Relaxed structures: Cu2HgGeTe4

In Cu2HgGeTe4, every Cu atom was replaced by Li or Au. Each began in the structure of Cu2HgGeTe4, and the atoms and the lattice relaxed within its symmetry.

Cu2HgGeTe4 (I-42m), relaxed in mBEEF (VASP):
{"group": "I-42m", "cell": {"a": 6.133, "c": 12.0}, "sites": [["Cu", "4d", 0, 0.5, 0.25], ["Ge", "2b", 0, 0, 0.5], ["Hg", "2a", 0, 0, 0], ["Te", "8i", 0.2369, 0.2369, 0.6378]]}

Cu2HgGeTe4 (I-42m), relaxed in HISS (our DFT code):
{"group": "I-42m", "cell": {"a": 6.159, "c": 11.991}, "sites": [["Cu", "4d", 0, 0.5, 0.25], ["Ge", "2b", 0, 0, 0.5], ["Hg", "2a", 0, 0, 0], ["Te", "8i", 0.2338, 0.2338, 0.6344]]}

Li2HgGeTe4 (I-42m), relaxed in PBEsol (our DFT code):
{"group": "I-42m", "cell": {"a": 6.23, "c": 12.454}, "sites": [["Ge", "2b", 0, 0, 0.5], ["Hg", "2a", 0, 0, 0], ["Li", "4d", 0, 0.5, 0.25], ["Te", "8i", 0.233, 0.233, 0.6281]]}

Li2HgGeTe4 (I-42m), relaxed in HSE06 (our DFT code):
{"group": "I-42m", "cell": {"a": 6.264, "c": 12.654}, "sites": [["Ge", "2b", 0, 0, 0.5], ["Hg", "2a", 0, 0, 0], ["Li", "4d", 0, 0.5, 0.25], ["Te", "8i", 0.2313, 0.2313, 0.6259]]}

Au2HgGeTe4 (I-42m), relaxed in mBEEF (VASP):
{"group": "I-42m", "cell": {"a": 6.319, "c": 12.338}, "sites": [["Au", "4d", 0, 0.5, 0.25], ["Ge", "2b", 0, 0, 0.5], ["Hg", "2a", 0, 0, 0], ["Te", "8i", 0.2374, 0.2374, 0.6308]]}

Au2HgGeTe4 (I-42m), relaxed in HISS (our DFT code):
{"group": "I-42m", "cell": {"a": 6.321, "c": 12.423}, "sites": [["Au", "4d", 0, 0.5, 0.25], ["Ge", "2b", 0, 0, 0.5], ["Hg", "2a", 0, 0, 0], ["Te", "8i", 0.2339, 0.2339, 0.6263]]}
